Relaxed surfaces of Fe3V (Fm-3m)

Miller indices refer to the conventional cell with roughly a = 5.6 Å. A slab's termination, or an adsorbate's site, needn't be the most stable one. Unless it was free, the lattice is the bulk crystal's, which may come from another functional.

A (110) slab (15 Fe and 5 V atoms, net moment 27.4 μB), relaxed in r2SCAN:
20
Lattice="4.0893 0 0 0 5.7831 0 0 0 22.7385" pbc="T T F"
Fe 0 0 7.257
Fe 2.045 1.404 7.31
V 0 2.892 7.297
Fe 2.045 4.379 7.31
V 2.045 0 9.326
Fe 0 1.448 9.322
Fe 2.045 2.892 9.319
Fe 0 4.335 9.322
Fe 0 0 11.369
Fe 2.045 1.456 11.369
V 0 2.892 11.369
Fe 2.045 4.327 11.369
V 2.045 0 13.412
Fe 0 1.448 13.416
Fe 2.045 2.892 13.42
Fe 0 4.335 13.416
Fe 2.045 1.404 15.428
V 0 2.892 15.441
Fe 2.045 4.379 15.428
Fe 0 0 15.482

A (111) slab (12 Fe and 4 V atoms, net moment 21.6 μB), relaxed in r2SCAN with the first 6 atoms held:
16
Lattice="4.0893 0 0 -2.0446 3.5414 0 0 0 27.0807" pbc="T T F"
Fe 0 0 11.454
Fe 0 2.361 12.288
Fe 2.045 1.18 13.123
V 0 0 13.958
Fe 0 2.361 14.792
Fe 2.045 1.18 15.627
V 0 2.361 7.363
Fe 2.045 1.18 8.185
Fe 0 0 8.904
Fe 0 2.361 9.747
V 2.045 1.18 10.63
Fe 0 0 16.442
V 0 2.361 17.288
Fe 2.045 1.18 18.256
Fe 0 0 18.913
Fe 0 2.361 19.637

A (100) slab (12 Fe and 4 V atoms, net moment 22.5 μB), relaxed in r2SCAN with the first 8 atoms held:
16
Lattice="4.0893 0 0 0 4.0893 0 0 0 24.6804" pbc="T T F"
V 0 0 10.172
Fe 2.045 2.045 10.172
Fe 2.045 0 11.617
Fe 0 2.045 11.617
Fe 0 0 13.063
V 2.045 2.045 13.063
Fe 2.045 0 14.509
Fe 0 2.045 14.509
V 2.045 2.045 7.321
Fe 0 0 7.38
Fe 2.045 0 8.705
Fe 0 2.045 8.705
V 0 0 15.967
Fe 2.045 2.045 16.014
Fe 2.045 0 17.372
Fe 0 2.045 17.372

A (331) slab (48 Fe and 16 V atoms, net moment 87.8 μB), relaxed in r2SCAN:
64
Lattice="4.0893 0 0 0 17.8247 0 0 0 25.1738" pbc="T T F"
V 0 2.77 7.399
Fe 2.045 1.33 7.734
Fe 0 10.29 7.796
Fe 2.045 8.874 7.963
Fe 0 17.789 7.983
Fe 0 7.533 8.318
Fe 2.045 16.46 8.297
V 2.045 6.07 8.587
V 0 15.003 8.634
Fe 2.045 13.585 8.934
Fe 0 4.717 8.976
Fe 2.045 3.317 9.228
Fe 0 12.243 9.304
Fe 2.045 10.863 9.499
Fe 0 1.897 9.6
V 0 9.394 9.949
V 2.045 0.467 9.968
Fe 2.045 7.975 10.267
Fe 0 16.877 10.281
Fe 0 6.573 10.588
Fe 2.045 15.471 10.587
Fe 2.045 5.158 10.9
Fe 0 14.068 10.934
V 0 3.752 11.264
V 2.045 12.669 11.256
Fe 2.045 2.351 11.6
Fe 0 11.267 11.602
Fe 0 0.936 11.944
Fe 2.045 9.856 11.906
Fe 0 8.451 12.275
Fe 2.045 17.34 12.276
V 2.045 7.041 12.575
V 0 15.944 12.599
Fe 0 5.644 12.898
Fe 2.045 14.534 12.899
Fe 2.045 4.223 13.23
Fe 0 13.128 13.268
Fe 0 2.809 13.573
Fe 2.045 11.718 13.572
V 2.045 1.408 13.91
V 0 10.315 13.917
Fe 2.045 8.916 14.24
Fe 0 0.002 14.273
Fe 0 7.514 14.587
Fe 2.045 16.412 14.586
Fe 2.045 6.108 14.893
Fe 0 15.01 14.906
V 0 4.692 15.206
V 2.045 13.59 15.225
Fe 2.045 3.263 15.574
Fe 0 12.122 15.675
Fe 0 1.842 15.946
Fe 2.045 10.742 15.87
Fe 2.045 0.443 16.198
Fe 0 9.4 16.24
V 2.045 7.982 16.539
V 0 16.915 16.587
Fe 0 6.524 16.877
Fe 2.045 15.452 16.855
Fe 2.045 5.196 17.191
Fe 0 14.11 17.211
Fe 0 3.83 17.44
Fe 2.045 12.695 17.378
V 2.045 2.39 17.775

A (210) slab (48 Fe and 16 V atoms, net moment 89.4 μB), relaxed in r2SCAN:
64
Lattice="5.7831 0 0 0 12.9314 0 0 0 24.9051" pbc="T T F"
Fe 0 0.139 7.419
V 2.892 12.918 7.374
Fe 1.403 11.056 7.95
Fe 4.38 11.056 7.95
Fe 1.473 4.612 8.056
Fe 4.31 4.612 8.056
Fe 0 9.071 8.535
V 0 2.631 8.564
Fe 2.892 2.641 8.564
V 2.892 9.091 8.552
Fe 1.421 7.107 9.149
Fe 4.362 7.107 9.149
Fe 1.453 0.688 9.247
Fe 4.33 0.688 9.247
Fe 0 5.187 9.875
V 2.892 5.181 9.928
V 0 11.65 9.88
Fe 2.892 11.634 9.864
Fe 1.441 3.238 10.548
Fe 4.342 3.238 10.548
Fe 1.447 9.686 10.481
Fe 4.336 9.686 10.481
V 0 7.741 11.129
Fe 2.892 7.745 11.117
Fe 0 1.298 11.184
V 2.892 1.296 11.18
Fe 1.436 5.826 11.845
Fe 4.348 5.826 11.845
Fe 1.455 12.285 11.793
Fe 4.328 12.285 11.793
Fe 0 10.34 12.431
V 2.892 10.338 12.435
V 0 3.887 12.47
Fe 2.892 3.884 12.474
Fe 1.437 1.939 13.112
Fe 4.346 1.939 13.112
Fe 1.456 8.398 13.06
Fe 4.327 8.398 13.06
V 0 12.928 13.725
Fe 2.892 12.927 13.721
Fe 0 6.479 13.788
V 2.892 6.483 13.777
Fe 1.444 4.538 14.424
Fe 4.339 4.538 14.424
Fe 1.45 10.987 14.358
Fe 4.333 10.987 14.358
Fe 0 2.591 15.041
V 2.892 2.575 15.025
V 0 9.043 14.977
Fe 2.892 9.038 15.03
Fe 1.438 0.605 15.658
Fe 4.345 0.605 15.658
Fe 1.47 7.118 15.756
Fe 4.313 7.118 15.756
Fe 0 11.584 16.341
V 2.892 11.594 16.341
V 0 5.134 16.353
Fe 2.892 5.154 16.371
Fe 1.418 9.612 16.849
Fe 4.365 9.612 16.849
Fe 1.488 3.169 16.956
Fe 4.295 3.169 16.956
Fe 2.892 1.155 17.487
V 0 1.307 17.531

A (211) slab (27 Fe and 9 V atoms, net moment 49.8 μB), relaxed in r2SCAN:
36
Lattice="4.0893 0 0 0 10.0166 0 0 0 24.0037" pbc="T T F"
Fe 2.045 0.104 7.359
Fe 2.045 2.61 7.36
V 2.045 5.15 7.369
Fe 2.045 7.679 7.406
V 0 1.65 8.447
Fe 0 4.169 8.42
Fe 0 6.696 8.431
Fe 0 9.165 8.435
Fe 2.045 3.335 9.634
Fe 2.045 5.851 9.633
Fe 2.045 0.825 9.658
V 2.045 8.345 9.66
Fe 0 2.501 10.817
V 0 5.005 10.809
Fe 0 7.507 10.831
Fe 0 10.009 10.824
V 2.045 1.669 12.002
Fe 2.045 4.17 11.982
Fe 2.045 6.678 12.002
Fe 2.045 9.185 12.022
Fe 0 0.838 13.187
Fe 0 3.346 13.18
Fe 0 5.848 13.173
V 0 8.35 13.195
Fe 2.045 2.514 14.345
V 2.045 5.01 14.343
Fe 2.045 0.004 14.37
Fe 2.045 7.504 14.371
V 0 1.689 15.557
Fe 0 4.191 15.568
Fe 0 6.66 15.573
Fe 0 9.186 15.583
Fe 2.045 0.729 16.643
Fe 2.045 3.235 16.644
Fe 2.045 5.676 16.598
V 2.045 8.205 16.635
